Relaxed structures: I4/mcm Fe2B(001) on P-6m2 MoP(10-10)

2 cells of Fe2B(001) on 5 of MoP(10-10), with [110] along [1-21-6]; the film is strained by +0.5% and −1.0% in the plane and +0.3% along its normal. The learned potential PET-MAD placed the film on the substrate, for up to three pairs of terminations. DFT then relaxed up to 6 Å on each side of the interface, with the rest of the substrate held and the rest of the film rigid, and the same atoms of each slab alone.

The interface (24 B, 48 Fe, 25 Mo and 25 P atoms), relaxed in r2SCAN+rVV10:
122
Lattice="-6.3599 3.2292 0 -3.18 -6.4584 0 0 0 38.4" pbc="T T F"
Mo -6.361 -3.231 6.583
Mo -3.181 -3.231 6.583
Mo -6.361 -0.002 6.583
Mo -3.181 -0.002 6.583
Mo -0.001 -0.002 6.583
P -4.771 -4.847 7.287
P -7.951 -1.618 7.287
P -4.771 -1.618 7.287
P -1.591 -1.618 7.287
P -4.771 1.611 7.287
Mo -3.181 -4.845 9.191
Mo -6.361 -1.616 9.191
Mo -3.181 -1.616 9.191
Mo -6.361 1.614 9.191
Mo -3.181 1.614 9.191
P -7.953 -3.229 10.116
P -4.773 -3.229 10.116
P -1.593 -3.229 10.116
P -4.773 0 10.116
P -1.593 0.001 10.116
Mo -6.36 -3.229 11.983
Mo -3.18 -3.229 11.983
Mo -6.36 0 11.983
Mo -3.18 0 11.983
Mo 0 0 11.983
P -4.77 -4.844 12.915
P -7.95 -1.615 12.915
P -4.77 -1.615 12.915
P -1.59 -1.615 12.915
P -4.77 1.615 12.915
Mo -3.178 -4.844 14.77
Mo -6.359 -1.62 14.771
Mo -3.18 -1.615 14.785
Mo -6.362 1.618 14.771
Mo -3.183 1.613 14.77
P -7.95 -3.23 15.699
P -4.771 -3.239 15.691
P -7.94 -0.001 15.687
P -4.78 -0.001 15.688
P -1.59 0.008 15.691
Mo -3.181 -3.256 17.535
Mo -6.349 -3.24 17.544
Mo -3.181 0.022 17.535
Mo -0.013 0.006 17.544
Mo -6.361 -0.002 17.56
P -7.951 -1.637 18.462
P -4.745 -1.629 18.468
P -1.617 -1.606 18.468
P -4.771 1.632 18.462
P -4.771 -4.847 18.632
Fe -2.992 -5.161 20.181
Fe -6.552 -4.535 20.181
Fe -4.452 -3.04 20.194
Fe -1.823 -3.018 20.197
Fe -6.568 -1.854 20.194
Fe -4.541 -0.218 20.197
Fe -1.911 -0.197 20.194
Fe -6.155 1.846 20.194
B -7.952 -3.234 21.207
B -3.182 -1.619 21.219
B -6.362 -0.004 21.306
B -4.772 -4.848 21.387
Fe -3.435 -6.199 22.311
Fe -6.109 -3.497 22.311
Fe -3.441 -3.487 22.311
Fe -1.336 -1.878 22.273
Fe -7.698 -1.366 22.269
Fe -5.029 -1.361 22.274
Fe -2.923 0.249 22.311
Fe -5.026 1.357 22.269
B -4.772 -4.848 23.337
B -6.362 -0.005 23.299
B -7.952 -3.234 23.352
B -3.182 -1.619 23.35
Fe -2.909 -5.107 24.411
Fe -6.635 -4.59 24.411
Fe -4.517 -2.963 24.41
Fe -1.853 -2.965 24.401
Fe -6.63 -1.877 24.4
Fe -4.512 -0.274 24.401
Fe -1.847 -0.276 24.41
Fe -6.095 1.867 24.4
B -4.772 -4.848 25.467
B -7.952 -3.234 25.467
B -3.182 -1.619 25.467
B -6.362 -0.005 25.467
Fe -3.446 -6.192 26.526
Fe -6.098 -3.505 26.526
Fe -3.45 -3.502 26.526
Fe -1.329 -1.891 26.526
Fe -7.685 -1.351 26.526
Fe -5.036 -1.348 26.526
Fe -2.915 0.263 26.526
Fe -5.039 1.342 26.526
B -4.772 -4.848 27.586
B -7.952 -3.234 27.586
B -3.182 -1.619 27.586
B -6.362 -0.005 27.586
Fe -2.918 -5.12 28.646
Fe -6.626 -4.577 28.646
Fe -4.505 -2.966 28.646
Fe -1.856 -2.962 28.646
Fe -6.629 -1.887 28.646
Fe -4.508 -0.276 28.646
Fe -1.86 -0.273 28.646
Fe -6.095 1.878 28.646
B -4.772 -4.848 29.705
B -7.952 -3.234 29.705
B -3.182 -1.619 29.705
B -6.362 -0.005 29.705
Fe -3.446 -6.192 30.765
Fe -6.098 -3.505 30.765
Fe -3.45 -3.502 30.765
Fe -1.329 -1.891 30.765
Fe -7.685 -1.351 30.765
Fe -5.036 -1.348 30.765
Fe -2.915 0.263 30.765
Fe -5.039 1.342 30.765
B -4.772 -4.848 31.825
B -7.952 -3.234 31.825
B -3.182 -1.619 31.825
B -6.362 -0.005 31.825

The strained slab of I4/mcm Fe2B(001) alone (24 B and 48 Fe atoms), relaxed in r2SCAN+rVV10:
72
Lattice="-6.3599 3.2292 0 -3.18 -6.4584 0 0 0 25.6" pbc="T T F"
Fe -2.938 -5.161 6.979
Fe -6.608 -4.539 6.979
Fe -4.46 -2.99 6.977
Fe -1.838 -2.924 6.979
Fe -6.673 -1.865 6.977
Fe -4.528 -0.317 6.979
Fe -1.903 -0.251 6.977
Fe -6.05 1.854 6.977
B -4.773 -4.849 8.04
B -7.952 -3.235 8.04
B -3.182 -1.62 8.04
B -6.363 -0.005 8.04
Fe -3.448 -6.191 9.088
Fe -6.097 -3.507 9.088
Fe -3.451 -3.499 9.088
Fe -1.327 -1.893 9.088
Fe -7.684 -1.355 9.088
Fe -5.038 -1.347 9.088
Fe -2.914 0.259 9.088
Fe -5.041 1.344 9.088
B -4.772 -4.849 10.149
B -7.952 -3.235 10.149
B -3.182 -1.62 10.149
B -6.362 -0.006 10.149
Fe -2.915 -5.119 11.209
Fe -6.63 -4.58 11.209
Fe -4.507 -2.968 11.208
Fe -1.86 -2.965 11.209
Fe -6.628 -1.886 11.208
Fe -4.505 -0.275 11.209
Fe -1.858 -0.272 11.208
Fe -6.097 1.876 11.208
B -4.772 -4.849 12.27
B -7.952 -3.235 12.27
B -3.182 -1.62 12.27
B -6.362 -0.005 12.27
Fe -3.446 -6.192 13.33
Fe -6.099 -3.506 13.33
Fe -3.45 -3.503 13.33
Fe -1.329 -1.891 13.33
Fe -7.685 -1.352 13.33
Fe -5.036 -1.349 13.33
Fe -2.915 0.263 13.33
Fe -5.04 1.341 13.33
B -4.772 -4.849 14.39
B -7.952 -3.235 14.39
B -3.182 -1.62 14.39
B -6.362 -0.005 14.39
Fe -2.919 -5.121 15.449
Fe -6.626 -4.578 15.449
Fe -4.505 -2.967 15.449
Fe -1.856 -2.963 15.449
Fe -6.63 -1.888 15.449
Fe -4.509 -0.277 15.449
Fe -1.86 -0.273 15.449
Fe -6.095 1.877 15.449
B -4.772 -4.849 16.509
B -7.952 -3.235 16.509
B -3.182 -1.62 16.509
B -6.362 -0.005 16.509
Fe -3.446 -6.192 17.569
Fe -6.099 -3.506 17.569
Fe -3.45 -3.503 17.569
Fe -1.329 -1.891 17.569
Fe -7.685 -1.352 17.569
Fe -5.036 -1.349 17.569
Fe -2.915 0.263 17.569
Fe -5.04 1.341 17.569
B -4.772 -4.849 18.628
B -7.952 -3.235 18.628
B -3.182 -1.62 18.628
B -6.362 -0.005 18.628
